Relaxed structures from a DFT study of an O vacancy in amorphous In-Zn oxide (In:Zn = 1:5)

They can include metastable forms and reference structures, such as a clean host or a free molecule. Learned potentials proposed many of the starting structures, and made any amorphous part.

A periodic cell (In12O77Zn60, charge +2), relaxed in r2SCAN:
149
Lattice="12.2896 0 0 0 12.2896 0 0 0 12.2896" pbc="T T T"
Zn 9.498 5.114 0.022
Zn 5.763 0.184 0.128
O 3.857 0.581 0.188
Zn 6.81 3.301 0.206
O 0.73 8.115 0.306
O 10.371 6.983 0.623
Zn 11.194 8.866 0.582
O 0.562 1.401 0.698
O 7.114 1.409 0.716
O 9.255 9.716 0.718
Zn 2.295 5.184 0.795
O 6.569 7.404 0.951
O 6.486 10.808 0.981
O 10.013 0.82 1.083
O 2.885 3.38 1.133
O 5.746 4.588 1.232
Zn 4.613 7.824 1.247
Zn 2.858 11.633 1.268
Zn 7.628 8.989 1.379
O 0.59 5.643 1.586
O 11.751 10.632 1.712
Zn 9.896 11.22 1.758
O 3.269 6.599 1.948
Zn 1.414 7.428 1.949
Zn 11.442 1.819 2.001
O 8.668 5.21 1.964
Zn 1.991 2.002 2.118
Zn 8.229 0.909 2.189
Zn 6.872 5.913 2.186
Zn 4.524 3.531 2.274
Zn 9.988 6.888 2.467
O 4.714 9.162 2.727
Zn 6.129 10.589 2.846
O 3.83 1.858 3.127
O 11.062 3.339 3.109
O 2.706 11.308 3.104
Zn 12.181 5.055 3.257
O 7.404 9.092 3.319
O 1.276 8.651 3.426
O 9.053 11.761 3.433
Zn 3.039 9.395 3.539
Zn 12.026 9.848 3.468
O 0.737 1.55 3.55
O 8.195 2.178 3.639
O 10.468 8.608 3.633
In 9.158 4.075 3.655
Zn 3.365 5.995 3.806
Zn 4.134 0.067 3.981
O 10.492 5.817 4.027
O 4.405 4.417 4.107
Zn 5.65 8.104 4.057
Zn 9.016 9.868 4.058
O 6.754 6.438 4.347
O 5.965 11.904 4.252
O 1.442 5.559 4.45
Zn 1.374 12.201 4.375
Zn 6.655 1.443 4.605
Zn 11.952 2.658 4.765
Zn 9.332 0.773 4.853
O 3.606 7.683 4.91
In 3.424 2.689 5.037
Zn 1.658 7.547 4.989
Zn 10.853 7.442 5.168
O 0.12 10.876 5.173
In 6.08 4.716 5.438
O 2.932 0.617 5.453
O 8.203 4.068 5.725
O 10.805 1.509 5.837
O 5.54 2.551 5.776
O 5.945 9.034 5.837
In 7.683 7.82 5.974
O 8.61 9.801 5.964
O 7.813 0.691 6.096
O 11.495 4.098 6.149
O 0.2 7.521 6.219
In 6.742 11.043 6.239
O 2.125 3.428 6.458
Zn 9.77 5.062 6.475
In 0.895 5.265 6.491
O 9.514 6.988 6.513
Zn 11.698 12.205 6.45
Zn 4.205 8.631 6.637
Zn 0.582 9.464 6.566
O 2.569 9.751 6.697
O 5.058 5.557 7.013
Zn 2.778 11.721 7.015
O 4.914 11.734 7.14
Zn 5.012 1.336 7.337
In 7.835 2.465 7.296
O 1.011 0.485 7.572
Zn 11.065 2.74 7.555
Zn 3.572 4.565 7.631
Zn 9.388 10.218 7.713
O 7.327 7.323 8.049
O 10.601 11.671 7.971
O 2.051 5.623 8.136
In 1.912 2.23 8.341
O 3.989 2.727 8.317
O 7.477 10.661 8.268
O 9.997 5.026 8.479
O 0.362 9.781 8.484
O 6.538 1.422 8.618
O 9.483 2.329 8.6
O 7.08 4.067 8.604
Zn 6.174 5.815 8.58
O 4.762 8.946 8.602
Zn 2.324 9.515 8.691
In 9.256 6.932 8.851
Zn 6.714 8.968 8.889
Zn 4.744 10.929 8.931
O 0.112 3.182 8.957
Zn 0.155 11.636 8.989
O 2.847 11.405 9.108
O 9.815 8.888 9.168
Zn 10.026 0.631 9.337
Zn 5.666 2.949 9.459
Zn 7.127 12.141 9.523
Zn 11.585 4.897 9.608
Zn 8.688 4.043 9.769
Zn 11.79 8.637 9.778
Zn 1.776 6.324 9.91
O 2.363 8.175 10.004
O 12.085 6.72 10.138
Zn 4.267 7.812 10.195
O 11.748 0.555 10.446
O 5.553 6.374 10.371
O 2.161 1.875 10.482
O 5.582 11.547 10.583
O 8.76 12.15 10.634
O 8.615 6.003 10.69
O 7.285 8.978 10.799
Zn 2.886 12.267 10.8
In 9.144 10.041 10.917
In 0.206 2.474 11.111
O 11.283 10.027 11.176
O 5.21 3.217 11.253
O 2.823 5.405 11.268
Zn 7.159 7.045 11.386
O 11.455 4.273 11.505
O 8.58 3.34 11.604
Zn 4.705 5.098 11.59
Zn 2.159 9.069 11.745
Zn 5.744 9.908 11.692
Zn 3.497 2.474 11.798
Zn 8.847 1.417 11.876
O 4.168 8.828 11.94
O 1.875 11.005 12.017
Zn 12.051 6.253 12.142
In 12.184 11.707 12.219

A periodic cell (In12O77Zn60, charge +2), relaxed in HSE06:
149
Lattice="12.2896 0 0 0 12.2896 0 0 0 12.2896" pbc="T T T"
Zn 5.751 0.168 0.133
Zn 6.772 3.228 0.121
O 3.847 0.572 0.204
O 0.73 8.124 0.31
O 10.368 6.997 0.642
Zn 11.19 8.88 0.581
O 0.55 1.4 0.685
O 7.114 1.382 0.711
O 9.25 9.746 0.704
Zn 2.294 5.185 0.8
O 6.565 7.424 0.906
O 6.433 10.789 0.986
O 10.001 0.836 1.099
O 2.881 3.381 1.134
O 5.717 4.532 1.148
Zn 4.606 7.844 1.259
Zn 2.87 11.59 1.271
Zn 7.612 9.027 1.352
O 0.587 5.652 1.582
O 11.753 10.648 1.711
Zn 9.903 11.232 1.765
Zn 6.939 5.823 1.867
Zn 1.43 7.428 1.941
Zn 11.447 1.819 2.005
O 8.703 5.17 1.964
O 3.279 6.589 1.953
Zn 1.986 2.012 2.123
Zn 8.248 0.944 2.198
Zn 4.505 3.559 2.286
Zn 9.998 6.909 2.485
O 4.74 9.121 2.768
Zn 6.121 10.582 2.863
O 11.065 3.343 3.123
O 2.747 11.29 3.115
O 3.818 1.891 3.151
Zn 12.174 5.062 3.25
O 7.426 9.109 3.288
O 1.297 8.657 3.41
O 9.063 11.762 3.438
O 0.727 1.536 3.534
Zn 12.043 9.843 3.465
O 8.198 2.199 3.648
Zn 3.075 9.375 3.607
In 9.171 4.081 3.681
O 10.479 8.616 3.651
Zn 3.389 6.019 3.824
Zn 4.135 0.097 3.99
O 10.48 5.82 4.034
O 4.444 4.444 4.115
Zn 5.754 8.107 4.069
Zn 9.014 9.866 4.073
O 5.966 11.921 4.247
O 1.442 5.552 4.447
Zn 1.4 12.202 4.363
Zn 6.661 1.454 4.613
O 6.807 6.504 4.58
Zn 11.949 2.643 4.766
Zn 9.326 0.775 4.858
O 3.578 7.693 4.932
Zn 1.63 7.533 4.959
In 3.445 2.712 5.05
Zn 10.831 7.444 5.192
O 0.142 10.881 5.169
O 2.937 0.643 5.462
In 6.09 4.743 5.479
O 8.211 4.056 5.739
O 10.813 1.495 5.833
O 5.542 2.571 5.772
O 5.958 9.072 5.856
O 8.61 9.789 5.975
O 7.808 0.694 6.098
In 7.687 7.824 6.061
O 11.488 4.102 6.155
O 0.201 7.52 6.213
In 6.742 11.051 6.242
O 2.116 3.427 6.437
Zn 11.71 12.199 6.447
Zn 9.759 5.07 6.504
In 0.884 5.259 6.47
O 9.534 6.997 6.574
Zn 4.213 8.661 6.625
Zn 0.596 9.458 6.566
O 2.572 9.764 6.701
Zn 2.776 11.727 7.012
O 5.038 5.523 7.052
O 4.915 11.736 7.132
Zn 5.016 1.336 7.311
In 7.84 2.459 7.297
O 1.015 0.492 7.576
Zn 11.066 2.74 7.55
Zn 3.534 4.558 7.634
Zn 9.389 10.216 7.721
O 10.612 11.661 7.965
O 1.989 5.575 8.141
O 7.346 7.323 8.107
In 1.896 2.23 8.341
O 3.955 2.704 8.292
O 7.478 10.672 8.258
O 9.995 5.02 8.505
O 0.364 9.779 8.483
O 6.537 1.418 8.593
O 9.482 2.314 8.579
O 7.075 4.055 8.596
Zn 6.181 5.811 8.584
O 4.768 8.959 8.613
Zn 2.323 9.529 8.691
In 9.28 6.928 8.88
Zn 6.716 8.989 8.892
Zn 4.733 10.942 8.921
O 0.105 3.161 8.967
Zn 0.158 11.636 8.983
O 2.842 11.412 9.116
O 9.807 8.887 9.188
Zn 10.033 0.621 9.323
Zn 5.638 2.935 9.409
Zn 7.122 12.144 9.518
Zn 11.588 4.884 9.621
Zn 8.678 4.037 9.759
Zn 11.787 8.644 9.778
Zn 1.76 6.332 9.897
O 2.362 8.173 9.989
O 12.069 6.718 10.146
Zn 4.263 7.823 10.192
O 5.538 6.371 10.366
O 11.744 0.544 10.457
O 2.143 1.874 10.479
O 5.577 11.556 10.574
O 8.763 12.146 10.618
O 8.622 6.003 10.704
O 7.291 9.007 10.8
Zn 2.872 12.27 10.809
In 9.153 10.053 10.918
In 0.196 2.457 11.107
O 5.173 3.19 11.2
O 11.283 10.036 11.18
O 2.793 5.406 11.264
Zn 7.153 7.074 11.325
O 11.445 4.248 11.51
Zn 4.668 5.069 11.53
O 8.567 3.318 11.581
Zn 2.154 9.06 11.73
Zn 5.728 9.915 11.672
Zn 3.476 2.458 11.806
Zn 8.848 1.399 11.879
O 4.158 8.827 11.942
O 1.872 10.998 12.021
Zn 12.045 6.282 12.15
In 12.196 11.7 12.219
Zn 9.541 5.075 12.286

A periodic cell (In12O77Zn60, charge +2), relaxed in r2SCAN:
149
Lattice="12.2896 0 0 0 12.2896 0 0 0 12.2896" pbc="T T T"
O 3.864 0.54 0.025
Zn 5.741 0.133 0.092
Zn 6.766 3.197 0.055
O 0.744 8.095 0.406
O 7.109 1.344 0.639
O 0.475 1.41 0.575
O 10.336 7.055 0.582
Zn 11.189 8.873 0.648
Zn 2.103 4.977 0.707
O 9.184 9.758 0.738
O 9.932 0.715 1.014
O 6.545 7.362 0.977
O 2.858 3.25 1.102
O 5.729 4.507 1.108
O 6.257 10.759 1.114
Zn 2.872 11.746 1.201
Zn 4.577 7.557 1.267
Zn 7.541 9 1.309
O 0.483 5.619 1.568
O 3.173 6.315 1.73
O 11.732 10.592 1.738
Zn 7.023 5.721 1.83
Zn 9.88 11.182 1.825
O 8.78 5.082 1.922
Zn 11.392 1.589 1.975
Zn 1.425 7.304 2.031
Zn 8.307 1.133 2.118
Zn 4.524 3.493 2.221
Zn 1.794 2.139 2.265
Zn 10.134 6.756 2.405
Zn 6.819 11.058 2.903
O 2.915 11.249 3.009
O 10.912 3.094 3.06
Zn 12.175 4.665 3.077
O 3.9 1.885 3.166
Zn 3.206 9.43 3.247
O 0.523 0.99 3.272
O 4.396 8.018 3.264
O 7.455 9.225 3.257
Zn 12.146 9.728 3.446
O 8.875 11.708 3.417
O 1.463 8.6 3.481
Zn 3.564 6.061 3.605
O 10.551 8.545 3.613
O 8.146 2.18 3.668
In 9.191 4.052 3.738
O 1.34 3.517 3.786
O 10.65 5.713 3.939
Zn 4.163 0.156 4.025
O 4.591 4.449 4.047
Zn 6.072 8.172 4.072
Zn 9.14 9.756 4.11
O 5.97 11.946 4.349
Zn 1.435 11.992 4.305
Zn 12.128 2.486 4.602
O 7.01 6.497 4.638
Zn 6.636 1.496 4.685
Zn 9.328 0.768 4.84
In 3.124 2.936 4.821
O 2.433 6.1 5.113
Zn 10.898 7.308 5.111
O 0.183 10.737 5.231
Zn 1.982 7.926 5.287
O 2.834 0.628 5.386
In 6.111 4.811 5.515
O 10.892 1.495 5.728
O 8.313 4.097 5.753
O 5.983 8.945 5.944
O 5.796 2.7 5.958
O 8.626 9.785 5.968
O 7.859 0.636 6.114
O 11.566 4.166 6.155
O 0.202 7.492 6.156
In 7.795 7.782 6.186
In 6.716 11.023 6.265
In 0.966 5.366 6.402
Zn 11.791 12.221 6.385
O 2.21 3.527 6.541
Zn 9.851 5.063 6.555
O 9.662 6.999 6.611
O 2.815 9.049 6.628
Zn 0.316 9.362 6.633
Zn 4.526 8.095 6.957
O 5.024 5.941 7.051
Zn 2.809 11.952 7.075
In 7.798 2.479 7.234
O 4.883 11.824 7.15
Zn 4.999 1.456 7.332
Zn 11.101 2.755 7.447
O 1.043 0.571 7.578
Zn 3.581 4.73 7.587
Zn 9.398 10.242 7.71
O 10.679 11.638 7.886
O 1.969 5.593 8.209
O 7.437 7.321 8.23
In 1.935 2.386 8.34
O 4.028 2.874 8.317
O 7.476 10.647 8.261
O 9.5 2.314 8.479
O 10.017 5.005 8.548
Zn 2.388 9.334 8.531
O 0.439 9.775 8.48
O 6.544 1.445 8.63
O 7.064 4.119 8.564
Zn 6.204 5.856 8.668
O 4.866 8.894 8.784
Zn 4.759 10.886 8.894
Zn 0.217 11.657 8.945
O 0.072 3.16 8.966
In 9.398 6.925 8.982
Zn 6.811 8.983 9.022
O 2.832 11.271 8.985
Zn 10.043 0.62 9.215
O 9.826 8.935 9.196
Zn 5.678 2.997 9.432
Zn 7.108 12.151 9.491
Zn 11.671 4.901 9.576
Zn 8.705 3.998 9.702
Zn 11.823 8.699 9.812
Zn 1.758 6.345 9.934
O 12.022 6.77 10.126
O 2.371 8.19 10.059
Zn 4.253 7.802 10.343
O 11.71 0.495 10.386
O 2.13 1.802 10.4
O 5.519 6.344 10.46
O 8.78 12.111 10.527
O 5.611 11.451 10.565
O 8.625 5.953 10.749
Zn 2.818 12.203 10.68
O 7.297 8.968 10.935
In 0.146 2.432 11.044
In 9.166 10.049 10.952
O 5.148 3.163 11.207
O 2.714 5.245 11.205
O 11.296 10 11.232
Zn 7.175 7.009 11.39
O 8.563 3.244 11.507
O 11.428 4.288 11.485
Zn 4.594 5.023 11.586
Zn 3.431 2.409 11.745
Zn 5.676 9.867 11.732
Zn 8.833 1.334 11.765
Zn 2.123 9.067 11.805
O 1.858 11.009 11.989
Zn 12.013 6.322 12.118
O 4.129 8.786 12.124
Zn 9.584 4.954 12.244
In 12.169 11.7 12.213

A periodic cell (In12O77Zn60, charge +2), relaxed in HSE06:
149
Lattice="12.2896 0 0 0 12.2896 0 0 0 12.2896" pbc="T T T"
O 3.863 0.533 0.025
Zn 6.753 3.173 0.035
Zn 5.739 0.122 0.103
O 0.749 8.109 0.414
O 0.468 1.393 0.548
O 7.108 1.335 0.644
O 10.345 7.063 0.599
Zn 11.19 8.88 0.645
Zn 2.131 4.987 0.716
O 9.174 9.772 0.727
O 9.926 0.728 1.02
O 6.555 7.358 0.979
O 2.869 3.25 1.1
O 5.737 4.487 1.099
O 6.242 10.752 1.128
Zn 2.872 11.721 1.185
Zn 4.588 7.572 1.283
Zn 7.537 9.01 1.314
O 0.496 5.615 1.558
O 11.73 10.602 1.733
Zn 7.031 5.701 1.79
O 3.187 6.324 1.752
Zn 9.88 11.191 1.813
O 8.784 5.074 1.937
Zn 11.405 1.596 1.953
Zn 1.435 7.3 2.023
Zn 8.319 1.158 2.118
Zn 4.523 3.508 2.231
Zn 1.807 2.153 2.27
Zn 10.122 6.761 2.417
Zn 6.824 11.053 2.917
O 10.916 3.096 3.049
O 2.936 11.25 2.999
Zn 12.175 4.671 3.069
O 3.897 1.907 3.191
O 0.537 0.99 3.25
O 4.403 8.03 3.281
O 7.454 9.221 3.26
Zn 3.196 9.431 3.268
Zn 12.143 9.721 3.445
O 8.877 11.704 3.412
O 1.464 8.595 3.481
Zn 3.583 6.073 3.627
O 10.546 8.551 3.626
O 8.162 2.19 3.671
In 9.21 4.051 3.744
O 1.335 3.516 3.782
O 10.651 5.71 3.939
Zn 4.161 0.169 4.029
O 4.601 4.455 4.066
Zn 6.08 8.174 4.092
Zn 9.129 9.759 4.119
Zn 1.45 11.997 4.29
O 5.971 11.959 4.352
Zn 12.127 2.465 4.572
Zn 6.654 1.501 4.688
O 7.002 6.51 4.695
Zn 9.326 0.772 4.839
In 3.107 2.962 4.814
O 2.409 6.071 5.107
Zn 10.888 7.303 5.12
O 0.201 10.741 5.226
Zn 1.962 7.892 5.282
O 2.832 0.628 5.389
In 6.119 4.812 5.53
O 10.908 1.484 5.715
O 8.322 4.097 5.745
O 5.831 2.712 5.966
O 5.987 8.966 5.954
O 8.615 9.784 5.975
O 7.863 0.639 6.117
O 11.558 4.187 6.17
O 0.195 7.486 6.158
In 7.789 7.796 6.209
In 6.716 11.037 6.27
In 0.958 5.356 6.412
Zn 11.799 12.215 6.384
O 2.199 3.514 6.534
Zn 9.84 5.075 6.569
O 9.648 7.009 6.62
O 2.784 9.038 6.626
Zn 0.352 9.36 6.628
Zn 4.521 8.149 6.962
O 5.025 5.911 7.054
O 4.888 11.825 7.147
Zn 2.807 11.951 7.071
In 7.8 2.483 7.233
Zn 5.015 1.458 7.314
Zn 11.108 2.755 7.434
O 1.047 0.576 7.584
Zn 3.57 4.719 7.577
Zn 9.391 10.24 7.716
O 10.676 11.633 7.876
O 1.954 5.561 8.209
O 7.435 7.328 8.238
In 1.925 2.387 8.336
O 4.01 2.851 8.3
O 7.468 10.651 8.255
O 9.501 2.312 8.455
Zn 2.379 9.345 8.544
O 0.431 9.771 8.481
O 6.553 1.444 8.618
O 7.059 4.113 8.564
O 10.006 5.021 8.562
Zn 6.206 5.855 8.661
O 4.866 8.906 8.791
Zn 4.757 10.898 8.894
Zn 0.207 11.655 8.934
O 0.07 3.15 8.966
In 9.378 6.925 8.995
Zn 6.81 8.992 9.028
O 2.836 11.275 8.982
Zn 10.043 0.618 9.201
O 9.812 8.924 9.209
Zn 5.661 2.982 9.409
Zn 7.109 12.152 9.49
Zn 11.651 4.89 9.593
Zn 8.694 3.997 9.698
Zn 11.811 8.691 9.809
Zn 1.757 6.344 9.924
O 12.031 6.759 10.139
O 2.379 8.184 10.052
Zn 4.256 7.803 10.346
O 11.707 0.486 10.385
O 2.123 1.81 10.394
O 5.524 6.346 10.453
O 8.786 12.107 10.518
O 5.618 11.453 10.565
Zn 2.805 12.212 10.678
O 8.627 5.959 10.759
O 7.303 8.977 10.937
In 0.141 2.414 11.03
In 9.167 10.053 10.954
O 5.141 3.157 11.187
O 2.724 5.275 11.214
O 11.287 10.002 11.23
Zn 7.17 7.02 11.383
O 8.555 3.234 11.498
O 11.424 4.253 11.486
Zn 4.598 5.013 11.556
Zn 3.43 2.398 11.748
Zn 5.679 9.873 11.733
Zn 8.827 1.323 11.77
Zn 2.129 9.056 11.797
O 1.853 11.003 11.977
Zn 12.011 6.335 12.13
O 4.136 8.782 12.126
Zn 9.587 4.931 12.239
In 12.174 11.689 12.203

A periodic cell (In12O77Zn60), relaxed in r2SCAN:
149
Lattice="12.2896 0 0 0 12.2896 0 0 0 12.2896" pbc="T T T"
Zn 9.572 5.127 0.006
Zn 5.711 0.109 0.155
O 3.834 0.535 0.244
Zn 6.916 3.276 0.326
O 0.832 8.001 0.308
Zn 11.22 8.755 0.572
O 10.29 0.486 0.739
O 7.161 1.281 0.679
O 10.486 6.951 0.657
O 9.188 9.632 0.677
Zn 2.482 5.124 0.902
O 6.604 7.265 0.956
O 6.499 10.77 1.005
Zn 4.666 7.722 1.219
O 3.114 3.323 1.325
Zn 7.628 8.87 1.402
Zn 2.513 11.904 1.382
Zn 11.477 1.785 1.593
O 6.163 4.295 1.724
O 0.718 5.524 1.653
O 11.678 10.397 1.68
Zn 9.851 11.108 1.746
Zn 1.606 2.433 2.049
O 8.855 5.224 1.995
O 3.352 6.541 2.023
Zn 1.463 7.347 1.991
O 0.909 0.64 2.227
Zn 7.917 0.659 2.29
Zn 7.033 5.893 2.318
Zn 4.731 3.415 2.51
Zn 10.204 6.713 2.513
O 4.8 9.016 2.694
Zn 6.107 10.496 2.859
O 10.881 2.793 3.083
O 2.867 11.177 3.12
O 7.45 9.027 3.33
Zn 0.287 4.93 3.425
O 1.318 8.594 3.44
O 9.031 11.718 3.376
Zn 3.116 9.311 3.488
Zn 12.015 9.713 3.452
O 4.587 1.826 3.618
O 8.056 2.075 3.599
In 9.202 3.901 3.577
O 10.481 8.463 3.677
O 1.287 3.121 3.841
Zn 3.464 6.047 3.931
O 10.783 5.588 4.024
Zn 9.067 9.805 4.05
Zn 1.293 12.087 4.01
Zn 5.695 8.073 4.114
Zn 4.124 12.27 4.106
O 4.366 4.413 4.28
O 5.984 11.77 4.285
O 6.809 6.426 4.399
Zn 6.41 1.523 4.567
Zn 11.926 2.687 4.75
O 1.618 5.741 4.679
Zn 9.289 0.852 4.775
In 3.086 2.747 4.916
O 3.672 7.793 4.943
Zn 1.717 7.668 5.128
O 0.082 10.896 5.084
O 2.631 0.649 5.248
Zn 10.948 7.282 5.178
In 6.132 4.689 5.471
O 8.326 4.04 5.637
O 10.83 1.512 5.782
O 6 9.05 5.876
O 8.662 9.787 5.945
In 7.75 7.823 5.973
O 7.828 0.651 6.054
O 5.874 2.66 6.11
In 6.756 11.082 6.209
O 11.592 4.087 6.275
O 0.208 7.601 6.304
Zn 11.744 12.241 6.405
Zn 9.825 4.99 6.465
O 9.551 6.918 6.49
Zn 0.546 9.555 6.537
In 0.977 5.27 6.622
Zn 4.226 8.741 6.641
O 2.247 3.451 6.687
O 2.556 9.843 6.689
Zn 2.705 11.839 6.908
O 5.104 5.612 7.009
O 4.819 11.877 7.083
In 7.799 2.426 7.246
Zn 4.998 1.46 7.44
O 1.03 0.591 7.582
Zn 11.118 2.718 7.618
Zn 3.675 4.557 7.66
Zn 9.399 10.261 7.681
O 10.639 11.687 7.921
O 7.368 7.333 8.042
O 2.189 5.718 8.198
O 7.454 10.666 8.222
In 1.948 2.275 8.533
O 9.99 4.987 8.491
Zn 6.253 5.797 8.536
O 0.366 9.845 8.456
O 9.483 2.286 8.559
O 4.043 2.785 8.558
O 4.752 9.062 8.582
O 6.568 1.395 8.701
O 7.122 4.054 8.655
Zn 2.321 9.6 8.677
Zn 6.705 8.975 8.843
In 9.283 6.897 8.852
Zn 4.705 11.063 8.897
Zn 0.219 11.698 8.969
O 0.107 3.175 9.112
O 9.777 8.884 9.106
O 2.808 11.486 9.144
Zn 10.066 0.608 9.331
Zn 7.145 12.095 9.545
Zn 5.802 2.913 9.601
Zn 11.586 4.918 9.614
Zn 11.769 8.658 9.678
Zn 8.739 3.968 9.785
Zn 1.715 6.435 9.911
O 12.047 6.773 10.041
O 2.357 8.268 10.011
Zn 4.265 7.917 10.139
O 5.483 6.401 10.273
O 11.803 0.522 10.436
O 5.583 11.504 10.59
O 8.795 12.054 10.584
O 2.161 1.908 10.66
O 8.601 5.98 10.699
O 7.232 8.908 10.767
In 9.106 9.947 10.899
Zn 2.806 12.264 10.879
Zn 4.434 5.022 11.063
O 11.24 9.886 11.159
In 0.146 2.521 11.327
O 2.614 5.349 11.284
O 5.256 3.317 11.379
Zn 7.107 6.967 11.368
O 11.361 4.456 11.515
O 8.61 3.229 11.606
Zn 5.752 9.875 11.711
Zn 2.175 9.116 11.796
Zn 8.884 1.296 11.893
Zn 3.587 2.414 11.938
O 4.182 8.779 11.951
O 1.745 11.038 12.062
Zn 12.162 6.202 12.17
In 11.999 11.579 12.177

A periodic cell (In12O77Zn60), relaxed in HSE06:
149
Lattice="12.2896 0 0 0 12.2896 0 0 0 12.2896" pbc="T T T"
Zn 9.58 5.131 0.005
Zn 5.706 0.099 0.162
O 3.829 0.534 0.246
Zn 6.905 3.255 0.317
O 0.836 8.005 0.308
Zn 11.226 8.754 0.567
O 10.286 0.478 0.735
O 7.165 1.267 0.68
O 10.491 6.951 0.673
O 9.177 9.636 0.666
Zn 2.486 5.126 0.896
O 6.606 7.266 0.954
O 6.474 10.757 1.013
Zn 4.669 7.737 1.223
O 3.119 3.326 1.324
Zn 7.616 8.884 1.403
Zn 2.494 11.906 1.381
Zn 11.471 1.776 1.596
O 6.173 4.276 1.727
O 0.728 5.526 1.651
O 11.682 10.4 1.673
Zn 9.858 11.098 1.739
O 8.856 5.22 2.015
O 3.362 6.537 2.022
Zn 1.477 7.346 1.98
Zn 1.612 2.443 2.056
O 0.919 0.653 2.241
Zn 7.941 0.682 2.294
Zn 7.033 5.881 2.296
Zn 4.725 3.427 2.52
Zn 10.197 6.715 2.527
O 4.8 9.005 2.711
Zn 6.102 10.485 2.873
O 10.88 2.813 3.075
O 2.887 11.182 3.117
O 7.449 9.025 3.33
Zn 0.283 4.934 3.417
O 1.328 8.592 3.43
Zn 12.023 9.706 3.447
O 9.039 11.714 3.367
Zn 3.119 9.317 3.501
O 4.589 1.842 3.639
O 8.065 2.082 3.609
In 9.207 3.903 3.585
O 10.481 8.473 3.68
O 1.284 3.125 3.847
Zn 3.463 6.046 3.931
O 10.785 5.589 4.032
Zn 1.312 12.087 4.013
Zn 5.698 8.073 4.131
Zn 9.056 9.804 4.057
Zn 4.128 12.287 4.105
O 4.366 4.414 4.296
O 5.985 11.771 4.292
O 6.806 6.427 4.425
Zn 6.418 1.525 4.579
Zn 11.912 2.694 4.745
O 1.617 5.735 4.68
Zn 9.282 0.843 4.783
In 3.075 2.75 4.91
O 3.67 7.788 4.953
Zn 1.715 7.658 5.112
O 0.096 10.898 5.08
Zn 10.941 7.288 5.182
O 2.638 0.659 5.252
In 6.131 4.691 5.478
O 8.329 4.043 5.63
O 10.837 1.499 5.768
O 6.006 9.055 5.885
O 8.651 9.779 5.949
In 7.745 7.824 5.983
O 7.822 0.651 6.061
O 5.898 2.672 6.116
In 6.75 11.084 6.211
O 11.59 4.095 6.279
O 0.211 7.61 6.286
Zn 11.755 12.243 6.403
Zn 9.818 5 6.467
O 9.54 6.925 6.49
Zn 0.55 9.552 6.54
In 0.983 5.249 6.604
Zn 4.228 8.748 6.644
O 2.244 3.439 6.678
O 2.558 9.843 6.694
Zn 2.711 11.836 6.906
O 5.111 5.591 7.019
O 4.822 11.881 7.088
In 7.8 2.426 7.249
Zn 5.015 1.465 7.433
O 1.043 0.596 7.588
Zn 11.122 2.733 7.625
Zn 3.667 4.551 7.648
Zn 9.394 10.256 7.682
O 10.645 11.677 7.909
O 7.373 7.332 8.042
O 2.168 5.699 8.18
O 7.449 10.669 8.21
In 1.943 2.279 8.534
O 9.484 2.279 8.539
O 4.03 2.776 8.545
O 9.985 4.999 8.497
Zn 6.26 5.797 8.537
O 0.362 9.842 8.459
O 4.758 9.065 8.588
O 6.577 1.397 8.697
O 7.121 4.05 8.657
Zn 2.313 9.606 8.68
Zn 6.71 8.979 8.838
In 9.272 6.896 8.857
Zn 4.696 11.062 8.899
Zn 0.225 11.699 8.961
O 0.114 3.174 9.115
O 9.765 8.873 9.114
O 2.807 11.48 9.157
Zn 10.072 0.597 9.315
Zn 7.145 12.092 9.538
Zn 5.79 2.909 9.586
Zn 11.575 4.916 9.628
Zn 11.761 8.653 9.676
Zn 8.732 3.97 9.786
Zn 1.721 6.437 9.895
O 12.057 6.769 10.042
O 2.364 8.267 10.004
Zn 4.268 7.924 10.141
O 5.482 6.402 10.27
O 11.802 0.512 10.434
O 2.16 1.913 10.648
O 5.589 11.509 10.586
O 8.8 12.044 10.568
O 8.599 5.99 10.7
O 7.236 8.918 10.762
In 9.105 9.946 10.901
Zn 2.783 12.272 10.885
Zn 4.44 5.025 11.065
O 11.226 9.884 11.158
In 0.152 2.513 11.334
O 2.624 5.361 11.281
O 5.248 3.314 11.365
Zn 7.102 6.98 11.361
O 11.357 4.45 11.518
O 8.602 3.22 11.598
Zn 5.751 9.882 11.701
Zn 2.173 9.116 11.786
Zn 8.879 1.285 11.887
Zn 3.583 2.409 11.94
O 4.182 8.783 11.95
O 1.724 11.043 12.062
Zn 12.158 6.2 12.177
In 11.983 11.572 12.165
